Relaxed structures from a DFT study of Mg at the coincidence interface of Ru(0001) with β-Si3N4(0001)

They can include metastable forms and reference structures, such as a clean host or a free molecule. Learned potentials proposed many of the starting structures, and made any amorphous part.

A slab (MgN96Ru150Si72), relaxed in r2SCAN with the first 67 atoms held:
319
Lattice="13.5215 0 0 -6.7608 11.71 0 0 0 35.77" pbc="T T F"
N 11.282 1.07 15.294
N 2.063 1.39 15.295
N 6.953 1.432 15.294
N 4.525 4.998 15.295
N 0.169 5.326 15.295
N 8.827 5.316 15.28
N -2.257 8.893 15.28
N 2.044 9.211 15.294
N 6.948 9.215 15.28
Si 5.221 1.648 15.429
Si -1.186 2.462 15.429
Si 9.543 3.704 15.356
Si -1.563 5.524 15.421
Si 5.563 6.399 15.421
Si 2.723 7.604 15.429
Si 5.194 9.401 15.356
Si -1.219 10.318 15.356
Si -4.003 11.5 15.421
N 4.496 0.027 15.486
N -2.228 3.9 15.486
N 4.488 7.787 15.486
N 9.013 0.001 16.692
Si 10.805 0.17 16.692
Si 7.971 1.469 16.692
N 8.974 2.833 16.679
N 2.252 3.904 16.69
Si 8.375 6.158 16.708
N -4.508 7.808 16.66
Si -2.761 8.08 16.708
Si 7.904 9.185 16.708
Si 1.502 10.075 16.692
N -0.181 10.261 16.679
N 4.724 10.329 16.679
Si 1.597 2.174 16.758
N -0.166 2.264 16.848
N 4.882 2.631 16.848
Si 4.079 4.202 16.758
Si 1.082 5.337 16.758
N 2.041 6.818 16.848
N -2.109 6.414 16.856
N 6.606 6.427 16.856
N -4.501 10.583 16.856
Ru -3.128 5.488 18.645
Ru 6.313 7.772 18.645
Ru -3.189 10.163 18.645
Ru 2.24 0.791 18.666
Ru -0.457 0.888 18.69
Ru 6.22 3.066 18.69
Ru 9.002 3.11 18.708
Ru 4.955 5.45 18.666
Ru 7.588 5.405 18.734
Ru -0.438 5.472 18.666
Ru -1.716 7.775 18.734
Ru 0.995 7.76 18.69
Ru -0.434 10.147 18.708
Ru -5.877 10.243 18.734
Ru 4.95 10.166 18.708
Ru 4.944 0.763 18.763
Ru 3.578 3.05 18.85
Ru -1.814 3.144 18.763
Ru 0.849 3.183 18.85
Ru 2.329 5.48 18.85
Ru -4.508 7.808 18.815
Ru 3.627 7.806 18.763
Ru 7.614 0.785 18.866
Ru 10.392 0.82 18.866
Ru 2.272 10.108 18.866
Mg 3.285 10.957 5.896
N 4.487 0.004 6.498
N 11.241 3.886 6.495
N 4.514 7.806 6.489
Si 5.354 9.575 6.518
N 11.155 1.04 6.722
N 2.04 1.439 6.698
N 6.967 1.391 6.684
N 4.528 4.959 6.715
N 0.195 5.292 6.695
N 8.8 5.355 6.688
N -2.265 8.858 6.689
N 2.108 9.317 6.681
N 6.97 9.287 6.682
Si 2.775 0.034 6.941
Si 5.376 1.446 6.944
Si 9.544 3.965 6.94
Si -1.386 5.34 6.945
Si 2.881 7.876 6.925
Si -1.472 10.223 6.944
Si 12.029 2.395 6.95
Si 5.294 6.357 6.953
N 9.028 0.002 7.994
Si 7.963 1.443 8.047
Si 1.532 2.303 8.049
Si 1.213 5.345 8.039
Si 8.276 6.221 8.045
Si -2.78 7.993 8.042
Si 7.934 9.227 8.013
N -0.274 2.481 8.141
N 9.045 2.858 8.142
N 2.244 3.916 8.075
Si 4.006 4.103 8.051
N -2.072 6.343 8.144
N 2.249 6.815 8.12
N 9.006 7.812 8.067
Si 1.514 10.097 8.09
N -0.246 10.322 8.14
Si 10.814 0.19 8.199
N 4.701 2.439 8.153
N 6.517 6.43 8.156
N 4.723 10.309 8.159
N -4.46 10.654 8.156
N -2.261 3.923 9.548
N 4.49 7.811 9.547
Si 5.252 9.437 9.544
N 4.505 0.001 9.553
N 11.281 1.057 9.63
N 1.974 1.437 9.569
N 7.009 1.466 9.561
Si 5.241 1.621 9.623
Si -1.219 2.49 9.642
Si 9.481 3.753 9.613
N 4.524 4.914 9.575
N 8.733 5.339 9.56
N 0.242 5.383 9.565
Si -1.514 5.543 9.617
Si 5.534 6.369 9.615
Si 2.733 7.638 9.614
N -2.23 8.806 9.56
N 1.969 9.239 9.567
N 7.003 9.273 9.556
Si -1.234 10.255 9.616
Si -4.04 11.542 9.615
N 9.017 0.002 10.997
Si 10.779 0.171 11.042
Si 7.978 1.434 11.006
Si 1.539 2.299 11.013
N 4.739 2.476 11.046
N 9.007 2.873 11.026
N 2.252 3.909 11.02
Si 4.008 4.095 11.011
Si 1.213 5.335 11.008
Si 8.286 6.204 10.997
N -2.024 6.382 11.045
N 6.525 6.375 11.045
N 2.241 6.776 11.039
N 9.01 7.81 11.004
Si -2.763 7.993 10.999
Si 7.968 9.237 10.985
Si 1.53 10.101 11.013
N -0.231 10.278 11.028
N 4.742 10.276 11.017
N -4.514 10.678 11.043
N -0.224 2.488 11.055
N 6.985 1.455 12.446
N 8.768 5.33 12.438
N -2.241 8.841 12.44
N 2.006 9.226 12.447
N 6.987 9.257 12.437
N 4.502 0.005 12.494
N 11.292 1.032 12.466
N 2.009 1.425 12.455
Si 5.221 1.62 12.5
Si -1.212 2.481 12.508
Si 9.509 3.726 12.469
N -2.254 3.909 12.493
N 4.522 4.936 12.458
N 0.222 5.358 12.454
Si -1.536 5.524 12.495
Si 5.544 6.379 12.495
Si 2.748 7.618 12.496
N 4.504 7.804 12.495
Si 5.226 9.419 12.455
Si -1.222 10.285 12.471
Si -4.017 11.526 12.494
N 9.014 0 13.909
Si 10.779 0.176 13.892
Si 7.976 1.437 13.883
Si 1.54 2.288 13.896
N -0.217 2.467 13.944
N 4.736 2.485 13.941
N 9.018 2.868 13.892
N 2.252 3.906 13.92
Si 4.011 4.096 13.895
Si 1.208 5.333 13.893
Si 8.294 6.197 13.873
N -2.031 6.382 13.938
N 6.538 6.376 13.938
N 2.239 6.766 13.939
N -4.509 7.808 13.894
Si -2.756 7.994 13.873
Si 7.973 9.236 13.87
Si 1.528 10.093 13.884
N -0.233 10.283 13.893
N 4.732 10.269 13.891
N -4.512 10.668 13.938
Ru 0.915 1.537 20.807
Ru 3.591 1.501 20.829
Ru 6.286 1.564 20.815
Ru 11.734 1.574 20.816
Ru -0.495 3.941 20.829
Ru 4.968 3.924 20.808
Ru 7.649 3.886 20.795
Ru 10.34 3.919 20.768
Ru 0.873 6.241 20.806
Ru 9.008 6.201 20.79
Ru 3.661 6.26 20.828
Ru -3.117 8.602 20.791
Ru -0.434 8.583 20.795
Ru 2.259 8.562 20.817
Ru 4.985 8.599 20.769
Ru 7.627 8.609 20.79
Ru -1.806 10.895 20.767
Ru 6.304 10.944 20.794
Ru 8.991 1.579 20.888
Ru 2.252 3.901 20.853
Ru -1.828 6.234 20.871
Ru 6.312 6.269 20.871
Ru -4.489 10.911 20.87
Ru 0.894 10.897 20.887
Ru 3.634 10.935 20.889
Ru 2.248 0.771 22.944
Ru 0.883 3.116 22.949
Ru 3.618 3.109 22.948
Ru -0.456 5.469 22.944
Ru 2.256 5.481 22.947
Ru 4.964 5.463 22.944
Ru 7.665 5.459 22.939
Ru 10.349 5.458 22.946
Ru -1.802 7.809 22.94
Ru 6.312 7.822 22.947
Ru -3.144 10.138 22.946
Ru 7.656 10.147 22.94
Ru 4.962 0.762 22.965
Ru 7.646 0.774 22.958
Ru 10.369 0.794 22.958
Ru 13.066 0.782 22.954
Ru 6.307 3.116 22.953
Ru 9.012 3.142 22.954
Ru 11.702 3.126 22.964
Ru 0.906 7.807 22.953
Ru 3.616 7.817 22.965
Ru 9.013 7.805 22.959
Ru -0.471 10.136 22.954
Ru 2.265 10.138 22.957
Ru 4.976 10.138 22.954
Ru 0.904 1.558 25.11
Ru 3.602 1.556 25.109
Ru 6.306 1.56 25.114
Ru 9.012 1.557 25.113
Ru 11.722 1.557 25.115
Ru -0.45 3.9 25.109
Ru 2.253 3.898 25.087
Ru 4.954 3.9 25.11
Ru 7.659 3.901 25.107
Ru 10.362 3.902 25.111
Ru -1.806 6.241 25.115
Ru 0.899 6.237 25.111
Ru 3.606 6.237 25.11
Ru 6.311 6.243 25.114
Ru 9.011 6.24 25.103
Ru -3.154 8.581 25.102
Ru -0.452 8.58 25.107
Ru 2.251 8.577 25.114
Ru 4.961 8.584 25.113
Ru 7.662 8.585 25.102
Ru -4.506 10.921 25.116
Ru -1.805 10.919 25.112
Ru 0.902 10.922 25.115
Ru 3.605 10.925 25.115
Ru 6.312 10.925 25.109
Ru 2.253 0.774 27.236
Ru 4.956 0.772 27.25
Ru 7.661 0.774 27.24
Ru 10.365 0.773 27.24
Ru 13.073 0.774 27.248
Ru 0.9 3.116 27.241
Ru 3.605 3.115 27.24
Ru 6.308 3.117 27.248
Ru 9.012 3.117 27.24
Ru -0.452 5.457 27.236
Ru 2.253 5.458 27.24
Ru 4.957 5.458 27.236
Ru 7.663 5.459 27.239
Ru 10.363 5.46 27.241
Ru -1.806 7.8 27.24
Ru 0.899 7.797 27.248
Ru 6.312 7.801 27.242
Ru -3.156 10.138 27.242
Ru -0.451 10.139 27.241
Ru 2.253 10.141 27.241
Ru 4.959 10.143 27.241
Ru 7.662 10.139 27.24
Ru 11.717 3.117 27.25
Ru 3.607 7.799 27.251
Ru 9.013 7.799 27.253
Ru 0.9 1.557 29.288
Ru 3.605 1.552 29.287
Ru 6.31 1.556 29.287
Ru 9.013 1.553 29.288
Ru 11.719 1.552 29.287
Ru -0.452 3.895 29.288
Ru 2.254 3.895 29.28
Ru 4.954 3.893 29.287
Ru 7.663 3.896 29.287
Ru 10.364 3.898 29.287
Ru -1.803 6.237 29.293
Ru 0.904 6.236 29.288
Ru 3.605 6.238 29.288
Ru 6.308 6.237 29.293
Ru 9.013 6.237 29.289
Ru -3.155 8.579 29.29
Ru -0.453 8.58 29.287
Ru 2.251 8.577 29.287
Ru 4.96 8.581 29.288
Ru 7.661 8.579 29.29
Ru -4.508 10.923 29.293
Ru -1.805 10.919 29.287
Ru 0.902 10.922 29.288
Ru 3.604 10.923 29.288
Ru 6.311 10.919 29.287

A slab (MgN96Ru149Si72), relaxed in r2SCAN with the first 67 atoms held:
318
Lattice="13.5215 0 0 -6.7608 11.71 0 0 0 35.77" pbc="T T F"
N 11.282 1.07 15.294
N 2.063 1.39 15.295
N 6.953 1.432 15.294
N 4.525 4.998 15.295
N 0.169 5.326 15.295
N 8.827 5.316 15.28
N -2.257 8.893 15.28
N 2.044 9.211 15.294
N 6.948 9.215 15.28
Si 5.221 1.648 15.429
Si -1.186 2.462 15.429
Si 9.543 3.704 15.356
Si -1.563 5.524 15.421
Si 5.563 6.399 15.421
Si 2.723 7.604 15.429
Si 5.194 9.401 15.356
Si -1.219 10.318 15.356
Si -4.003 11.5 15.421
N 4.496 0.027 15.486
N -2.228 3.9 15.486
N 4.488 7.787 15.486
N 9.013 0.001 16.692
Si 10.805 0.17 16.692
Si 7.971 1.469 16.692
N 8.974 2.833 16.679
N 2.252 3.904 16.69
Si 8.375 6.158 16.708
N -4.508 7.808 16.66
Si -2.761 8.08 16.708
Si 7.904 9.185 16.708
Si 1.502 10.075 16.692
N -0.181 10.261 16.679
N 4.724 10.329 16.679
Si 1.597 2.174 16.758
N -0.166 2.264 16.848
N 4.882 2.631 16.848
Si 4.079 4.202 16.758
Si 1.082 5.337 16.758
N 2.041 6.818 16.848
N -2.109 6.414 16.856
N 6.606 6.427 16.856
N -4.501 10.583 16.856
Ru -3.128 5.488 18.645
Ru 6.313 7.772 18.645
Ru -3.189 10.163 18.645
Ru 2.24 0.791 18.666
Ru -0.457 0.888 18.69
Ru 6.22 3.066 18.69
Ru 9.002 3.11 18.708
Ru 4.955 5.45 18.666
Ru 7.588 5.405 18.734
Ru -0.438 5.472 18.666
Ru -1.716 7.775 18.734
Ru 0.995 7.76 18.69
Ru -0.434 10.147 18.708
Ru -5.877 10.243 18.734
Ru 4.95 10.166 18.708
Ru 4.944 0.763 18.763
Ru 3.578 3.05 18.85
Ru -1.814 3.144 18.763
Ru 0.849 3.183 18.85
Ru 2.329 5.48 18.85
Ru -4.508 7.808 18.815
Ru 3.627 7.806 18.763
Ru 7.614 0.785 18.866
Ru 10.392 0.82 18.866
Ru 2.272 10.108 18.866
N 4.504 0.002 6.499
N -2.253 3.906 6.499
N 4.506 7.806 6.499
N 11.256 1.064 6.699
N 2.05 1.436 6.705
N 6.972 1.413 6.699
N 4.492 4.963 6.705
N 0.216 5.315 6.705
N 8.81 5.338 6.693
N -2.267 8.867 6.693
N 2.051 9.238 6.699
N 6.976 9.219 6.693
Si 2.809 0.046 6.944
Si 5.39 1.45 6.944
Si 12.079 2.415 6.944
Si 9.57 3.949 6.933
Si -1.367 5.352 6.944
Si 5.316 6.315 6.944
Si 2.81 7.849 6.944
Si 5.393 9.256 6.933
Si -1.444 10.22 6.933
Si 10.762 0.187 8.048
Si 7.977 1.423 8.048
Si 8.298 6.202 8.044
Si -2.76 7.992 8.044
Si 7.98 9.23 8.044
Si 1.539 10.103 8.048
N 9.013 0.001 8.076
Si 1.538 2.298 8.057
N 9.059 2.851 8.139
N 2.252 3.905 8.085
Si 4.001 4.089 8.057
Si 1.219 5.327 8.056
N -4.508 7.808 8.069
N 4.697 10.246 8.139
N -0.238 10.326 8.139
N 4.696 2.439 8.153
N -0.238 2.521 8.153
N -2.063 6.343 8.15
N 6.522 6.423 8.15
N 2.3 6.753 8.153
N -4.462 10.658 8.15
N 4.505 0.001 9.552
N 11.294 1.003 9.568
N 1.978 1.429 9.575
N 7.005 1.476 9.568
Si 5.248 1.623 9.622
Si -1.221 2.451 9.622
Si 9.491 3.737 9.605
N -2.255 3.905 9.552
N 4.533 4.905 9.575
N 8.739 5.332 9.562
N 0.246 5.38 9.575
Si -1.512 5.526 9.62
Si 5.539 6.354 9.62
Si 2.731 7.639 9.622
N 4.507 7.807 9.552
N -2.228 8.808 9.562
N 1.98 9.235 9.568
N 7.007 9.283 9.562
Si 5.249 9.43 9.605
Si -1.222 10.257 9.605
Si -4.031 11.544 9.62
N 9.013 0.001 11.018
Si 10.769 0.186 11.004
Si 7.976 1.429 11.004
Si 1.534 2.293 11.013
N -0.229 2.47 11.049
N 4.736 2.473 11.049
N 9.012 2.868 11.026
N 2.252 3.905 11.024
Si 4.007 4.088 11.013
Si 1.216 5.333 11.013
Si 8.294 6.198 10.998
N -2.024 6.376 11.046
N 6.531 6.372 11.046
N 2.251 6.771 11.049
N -4.508 7.808 11.004
Si -2.754 7.99 10.998
Si 7.979 9.236 10.998
Si 1.534 10.099 11.004
N -0.229 10.277 11.026
N 4.736 10.279 11.026
N -4.511 10.675 11.046
N 11.289 1.031 12.449
N 6.984 1.457 12.449
N 8.771 5.327 12.44
N -2.239 8.838 12.44
N 2.007 9.226 12.449
N 6.986 9.258 12.439
N 4.503 0.003 12.496
N 2.009 1.422 12.458
Si 5.223 1.619 12.5
Si -1.212 2.475 12.5
Si 9.512 3.72 12.466
N -2.252 3.906 12.496
N 4.524 4.935 12.458
N 0.224 5.357 12.458
Si -1.535 5.52 12.496
Si 5.546 6.377 12.496
Si 2.747 7.62 12.5
N 4.506 7.804 12.496
Si 5.224 9.419 12.466
Si -1.218 10.284 12.466
Si -4.014 11.527 12.496
N 9.013 0.001 13.916
Si 10.776 0.182 13.882
Si 7.975 1.437 13.882
Si 1.538 2.287 13.894
N -0.219 2.464 13.943
N 4.736 2.485 13.943
N 9.019 2.868 13.893
N 2.252 3.905 13.922
Si 4.011 4.094 13.894
Si 1.209 5.333 13.894
Si 8.296 6.196 13.872
N -2.031 6.381 13.939
N 6.539 6.376 13.939
N 2.241 6.765 13.943
N -4.508 7.808 13.895
Si -2.753 7.993 13.872
Si 7.975 9.235 13.872
Si 1.528 10.094 13.882
N -0.233 10.283 13.893
N 4.732 10.273 13.893
N -4.511 10.667 13.939
Ru 0.914 1.538 20.806
Ru 3.591 1.503 20.83
Ru 6.286 1.568 20.817
Ru 11.734 1.576 20.815
Ru -0.495 3.942 20.828
Ru 4.969 3.926 20.806
Ru 7.648 3.887 20.793
Ru 10.339 3.92 20.767
Ru 0.874 6.242 20.806
Ru 9.007 6.203 20.79
Ru 3.661 6.261 20.828
Ru -3.119 8.602 20.793
Ru -0.434 8.585 20.795
Ru 2.261 8.562 20.82
Ru 4.985 8.599 20.768
Ru 7.627 8.609 20.789
Ru -1.806 10.896 20.767
Ru 6.303 10.945 20.793
Ru 8.99 1.581 20.888
Ru 2.252 3.902 20.853
Ru -1.83 6.235 20.871
Ru 6.312 6.27 20.887
Ru -4.49 10.911 20.87
Ru 0.892 10.897 20.887
Ru 3.634 10.935 20.889
Ru 2.248 0.774 22.942
Ru 0.884 3.119 22.947
Ru 3.619 3.111 22.948
Ru -0.456 5.472 22.941
Ru 2.255 5.484 22.947
Ru 4.964 5.465 22.947
Ru 7.663 5.461 22.942
Ru 10.347 5.462 22.946
Ru -1.804 7.812 22.942
Ru 6.31 7.824 22.949
Ru -3.145 10.14 22.947
Ru 7.656 10.149 22.941
Ru 4.963 0.765 22.965
Ru 7.644 0.777 22.958
Ru 10.369 0.796 22.956
Ru 13.065 0.783 22.953
Ru 6.306 3.119 22.969
Ru 9.01 3.144 22.953
Ru 11.7 3.129 22.962
Ru 0.906 7.81 22.954
Ru 3.615 7.817 22.979
Ru 9.012 7.806 22.973
Ru -0.472 10.138 22.957
Ru 2.265 10.14 22.958
Ru 4.975 10.14 22.955
Ru 0.904 1.561 25.105
Ru 3.602 1.559 25.106
Ru 6.306 1.565 25.122
Ru 9.011 1.561 25.11
Ru 11.72 1.56 25.11
Ru -0.451 3.906 25.103
Ru 2.251 3.901 25.087
Ru 4.953 3.907 25.11
Ru 7.66 3.908 25.106
Ru 10.361 3.905 25.111
Ru -1.807 6.245 25.114
Ru 0.898 6.241 25.11
Ru 3.609 6.239 25.11
Ru 6.31 6.247 25.131
Ru 9.006 6.241 25.102
Ru -3.158 8.583 25.11
Ru -0.453 8.586 25.106
Ru 2.254 8.579 25.122
Ru 4.964 8.585 25.112
Ru 7.657 8.586 25.099
Ru -4.506 10.923 25.113
Ru -1.804 10.921 25.111
Ru 0.899 10.923 25.114
Ru 3.604 10.928 25.112
Ru 6.312 10.928 25.108
Ru -0.45 0.785 27.238
Ru 2.256 0.777 27.231
Ru 4.954 0.774 27.248
Ru 7.662 0.775 27.238
Ru 10.361 0.776 27.235
Ru -1.8 3.118 27.242
Ru 0.894 3.117 27.232
Ru 3.599 3.116 27.233
Ru 9.016 3.118 27.234
Ru -0.452 5.464 27.231
Ru 2.247 5.457 27.233
Ru 4.979 5.472 27.231
Ru 7.64 5.474 27.235
Ru 10.368 5.459 27.235
Ru -1.805 7.803 27.239
Ru 0.896 7.8 27.248
Ru 6.311 7.783 27.237
Ru -3.157 10.144 27.242
Ru 2.252 10.147 27.241
Ru -5.861 10.151 27.234
Ru 4.957 10.154 27.234
Ru 6.306 3.127 27.255
Ru 3.611 7.799 27.259
Ru 9.007 7.801 27.261
Ru -0.452 10.143 27.25
Ru 0.899 1.559 29.284
Ru 3.622 1.584 29.286
Ru 6.309 1.561 29.295
Ru 8.994 1.584 29.287
Ru 11.718 1.555 29.283
Ru 4.916 3.838 29.29
Ru 7.698 3.838 29.29
Ru -0.452 3.902 29.284
Ru 2.243 3.893 29.271
Ru 10.37 3.896 29.277
Ru -1.84 6.241 29.293
Ru 0.94 6.24 29.288
Ru 3.531 6.238 29.29
Ru 9.087 6.239 29.291
Ru -3.16 8.581 29.299
Ru -0.454 8.588 29.289
Ru 2.254 8.581 29.297
Ru 4.926 8.647 29.29
Ru 7.692 8.647 29.291
Ru -4.526 10.899 29.292
Ru -1.802 10.922 29.289
Ru 0.896 10.924 29.29
Ru 3.62 10.898 29.287
Ru 6.309 10.934 29.277
Mg 6.31 6.24 29.818

A slab (MgN96Ru149Si72), relaxed in r2SCAN with the first 67 atoms held:
318
Lattice="13.5215 0 0 -6.7608 11.71 0 0 0 35.77" pbc="T T F"
N 11.282 1.07 15.294
N 2.063 1.39 15.295
N 6.953 1.432 15.294
N 4.525 4.998 15.295
N 0.169 5.326 15.295
N 8.827 5.316 15.28
N -2.257 8.893 15.28
N 2.044 9.211 15.294
N 6.948 9.215 15.28
Si 5.221 1.648 15.429
Si -1.186 2.462 15.429
Si 9.543 3.704 15.356
Si -1.563 5.524 15.421
Si 5.563 6.399 15.421
Si 2.723 7.604 15.429
Si 5.194 9.401 15.356
Si -1.219 10.318 15.356
Si -4.003 11.5 15.421
N 4.496 0.027 15.486
N -2.228 3.9 15.486
N 4.488 7.787 15.486
N 9.013 0.001 16.692
Si 10.805 0.17 16.692
Si 7.971 1.469 16.692
N 8.974 2.833 16.679
N 2.252 3.904 16.69
Si 8.375 6.158 16.708
N -4.508 7.808 16.66
Si -2.761 8.08 16.708
Si 7.904 9.185 16.708
Si 1.502 10.075 16.692
N -0.181 10.261 16.679
N 4.724 10.329 16.679
Si 1.597 2.174 16.758
N -0.166 2.264 16.848
N 4.882 2.631 16.848
Si 4.079 4.202 16.758
Si 1.082 5.337 16.758
N 2.041 6.818 16.848
N -2.109 6.414 16.856
N 6.606 6.427 16.856
N -4.501 10.583 16.856
Ru -3.128 5.488 18.645
Ru 6.313 7.772 18.645
Ru -3.189 10.163 18.645
Ru 2.24 0.791 18.666
Ru -0.457 0.888 18.69
Ru 6.22 3.066 18.69
Ru 9.002 3.11 18.708
Ru 4.955 5.45 18.666
Ru 7.588 5.405 18.734
Ru -0.438 5.472 18.666
Ru -1.716 7.775 18.734
Ru 0.995 7.76 18.69
Ru -0.434 10.147 18.708
Ru -5.877 10.243 18.734
Ru 4.95 10.166 18.708
Ru 4.944 0.763 18.763
Ru 3.578 3.05 18.85
Ru -1.814 3.144 18.763
Ru 0.849 3.183 18.85
Ru 2.329 5.48 18.85
Ru -4.508 7.808 18.815
Ru 3.627 7.806 18.763
Ru 7.614 0.785 18.866
Ru 10.392 0.82 18.866
Ru 2.272 10.108 18.866
N 4.504 0.002 6.499
N -2.253 3.906 6.499
N 4.506 7.806 6.499
N 11.256 1.064 6.699
N 2.05 1.436 6.705
N 6.972 1.413 6.699
N 4.492 4.963 6.705
N 0.216 5.315 6.705
N 8.81 5.338 6.693
N -2.267 8.867 6.693
N 2.051 9.238 6.699
N 6.976 9.219 6.693
Si 2.809 0.046 6.944
Si 5.39 1.45 6.945
Si 12.079 2.415 6.945
Si 9.57 3.949 6.933
Si -1.367 5.352 6.944
Si 5.316 6.315 6.944
Si 2.81 7.849 6.945
Si 5.393 9.256 6.933
Si -1.444 10.22 6.933
Si 10.762 0.187 8.048
Si 7.977 1.423 8.048
Si 8.298 6.202 8.045
Si -2.76 7.992 8.045
Si 7.98 9.23 8.045
Si 1.539 10.103 8.048
N 9.013 0.001 8.076
Si 1.538 2.298 8.057
N 9.059 2.851 8.139
N 2.252 3.905 8.085
Si 4.001 4.089 8.057
Si 1.219 5.327 8.057
N -4.508 7.808 8.07
N 4.697 10.246 8.139
N -0.238 10.326 8.139
N 4.696 2.439 8.154
N -0.238 2.521 8.154
N -2.063 6.343 8.15
N 6.522 6.423 8.15
N 2.3 6.753 8.154
N -4.462 10.658 8.15
N 4.505 0.001 9.552
N 11.294 1.003 9.568
N 1.978 1.429 9.575
N 7.005 1.476 9.568
Si 5.248 1.623 9.622
Si -1.221 2.451 9.622
Si 9.491 3.737 9.606
N -2.255 3.905 9.552
N 4.533 4.905 9.575
N 8.739 5.332 9.562
N 0.246 5.38 9.575
Si -1.512 5.526 9.62
Si 5.539 6.354 9.62
Si 2.731 7.639 9.622
N 4.507 7.807 9.552
N -2.228 8.808 9.562
N 1.98 9.235 9.568
N 7.007 9.283 9.562
Si 5.249 9.43 9.606
Si -1.222 10.257 9.606
Si -4.031 11.544 9.62
N 9.013 0.001 11.018
Si 10.769 0.186 11.004
Si 7.976 1.429 11.004
Si 1.534 2.293 11.013
N -0.229 2.47 11.049
N 4.736 2.473 11.049
N 9.012 2.868 11.026
N 2.252 3.905 11.024
Si 4.007 4.088 11.013
Si 1.216 5.333 11.013
Si 8.294 6.198 10.998
N -2.024 6.376 11.046
N 6.531 6.372 11.046
N 2.251 6.771 11.049
N -4.508 7.808 11.004
Si -2.754 7.99 10.998
Si 7.979 9.236 10.998
Si 1.534 10.099 11.004
N -0.229 10.277 11.026
N 4.736 10.279 11.026
N -4.511 10.675 11.046
N 11.289 1.031 12.449
N 6.984 1.457 12.449
N 8.771 5.327 12.44
N -2.239 8.838 12.44
N 2.007 9.226 12.449
N 6.986 9.258 12.44
N 4.503 0.003 12.496
N 2.009 1.422 12.458
Si 5.223 1.619 12.5
Si -1.212 2.475 12.5
Si 9.512 3.72 12.467
N -2.252 3.906 12.496
N 4.524 4.935 12.458
N 0.224 5.357 12.458
Si -1.535 5.52 12.496
Si 5.546 6.377 12.496
Si 2.747 7.62 12.5
N 4.506 7.804 12.496
Si 5.224 9.419 12.467
Si -1.218 10.284 12.467
Si -4.014 11.527 12.496
N 9.013 0.001 13.916
Si 10.776 0.182 13.882
Si 7.975 1.437 13.882
Si 1.538 2.287 13.895
N -0.219 2.464 13.943
N 4.735 2.485 13.943
N 9.019 2.868 13.894
N 2.252 3.905 13.923
Si 4.011 4.094 13.895
Si 1.209 5.333 13.895
Si 8.296 6.196 13.872
N -2.031 6.381 13.939
N 6.539 6.376 13.939
N 2.241 6.765 13.943
N -4.508 7.808 13.895
Si -2.753 7.993 13.872
Si 7.975 9.235 13.872
Si 1.528 10.094 13.882
N -0.233 10.283 13.894
N 4.732 10.273 13.893
N -4.511 10.667 13.939
Ru 0.916 1.538 20.805
Ru 3.589 1.501 20.828
Ru 6.286 1.565 20.814
Ru 11.734 1.576 20.816
Ru -0.495 3.943 20.828
Ru 4.968 3.926 20.806
Ru 7.647 3.887 20.795
Ru 10.341 3.92 20.769
Ru 0.872 6.241 20.805
Ru 9.008 6.203 20.79
Ru 3.662 6.26 20.827
Ru -3.118 8.603 20.789
Ru -0.433 8.583 20.794
Ru 2.259 8.562 20.816
Ru 4.984 8.599 20.769
Ru 7.628 8.61 20.789
Ru -1.807 10.897 20.767
Ru 6.304 10.947 20.793
Ru 8.991 1.58 20.887
Ru 2.252 3.902 20.86
Ru -1.827 6.234 20.875
Ru 6.31 6.27 20.875
Ru -4.489 10.914 20.873
Ru 0.894 10.898 20.886
Ru 3.633 10.937 20.887
Ru 0.885 3.119 22.949
Ru 3.615 3.112 22.948
Ru 2.256 5.48 22.948
Ru 7.664 5.462 22.94
Ru 10.349 5.46 22.947
Ru -1.802 7.811 22.94
Ru 6.311 7.825 22.948
Ru -3.144 10.14 22.947
Ru 7.656 10.15 22.94
Ru 2.248 0.774 22.959
Ru 4.96 0.765 22.963
Ru 7.644 0.777 22.956
Ru 10.37 0.797 22.956
Ru 13.067 0.784 22.953
Ru 6.307 3.12 22.952
Ru 9.012 3.146 22.951
Ru 11.701 3.13 22.963
Ru -0.457 5.472 22.957
Ru 4.964 5.466 22.957
Ru -4.509 7.807 22.961
Ru 0.905 7.809 22.953
Ru 3.617 7.819 22.965
Ru -0.471 10.138 22.951
Ru 2.265 10.14 22.956
Ru 4.976 10.141 22.952
Ru 0.902 1.565 25.109
Ru 3.602 1.563 25.108
Ru 6.306 1.563 25.113
Ru 9.012 1.563 25.107
Ru 11.721 1.56 25.114
Ru -0.448 3.902 25.108
Ru 2.252 3.902 25.11
Ru 4.951 3.901 25.109
Ru 7.658 3.904 25.105
Ru 10.362 3.906 25.109
Ru -1.803 6.242 25.121
Ru 0.901 6.239 25.109
Ru 3.604 6.239 25.108
Ru 6.306 6.244 25.121
Ru 9.01 6.245 25.102
Ru -3.157 8.583 25.101
Ru -0.453 8.582 25.103
Ru 2.251 8.58 25.113
Ru 4.961 8.586 25.108
Ru 7.664 8.586 25.101
Ru -4.507 10.927 25.122
Ru -1.807 10.923 25.109
Ru 0.899 10.924 25.109
Ru 3.607 10.927 25.109
Ru 6.312 10.929 25.105
Ru 2.253 0.783 27.244
Ru 4.96 0.773 27.242
Ru 7.666 0.774 27.231
Ru 10.36 0.774 27.231
Ru 13.066 0.775 27.24
Ru 0.923 3.131 27.236
Ru 3.581 3.13 27.236
Ru 6.313 3.116 27.239
Ru 9.011 3.125 27.236
Ru 11.711 3.117 27.242
Ru 2.252 5.439 27.233
Ru -0.448 5.457 27.245
Ru 4.952 5.459 27.245
Ru 7.664 5.462 27.238
Ru 10.36 5.462 27.24
Ru -1.806 7.806 27.239
Ru 0.898 7.809 27.24
Ru 3.606 7.81 27.242
Ru 6.311 7.807 27.241
Ru -3.155 10.14 27.24
Ru -0.456 10.141 27.235
Ru 4.962 10.145 27.236
Ru 7.66 10.141 27.238
Ru 2.252 10.152 27.232
Ru 9.013 7.803 27.262
Ru 0.865 1.502 29.288
Ru 3.64 1.499 29.289
Ru 6.318 1.552 29.277
Ru 9.012 1.559 29.284
Ru 11.709 1.551 29.277
Ru -0.524 3.896 29.288
Ru 5.025 3.895 29.287
Ru 7.624 3.9 29.286
Ru 10.4 3.902 29.287
Ru -1.801 6.241 29.302
Ru 6.306 6.24 29.301
Ru 9.012 6.244 29.29
Ru 0.872 6.301 29.286
Ru 3.634 6.302 29.287
Ru -3.16 8.582 29.29
Ru -0.436 8.554 29.286
Ru 2.251 8.593 29.277
Ru 4.942 8.555 29.287
Ru 7.665 8.582 29.29
Ru -4.509 10.928 29.302
Ru 0.901 10.924 29.283
Ru 3.603 10.925 29.284
Ru -1.824 10.952 29.286
Ru 6.328 10.953 29.285
Mg 2.252 3.898 29.814
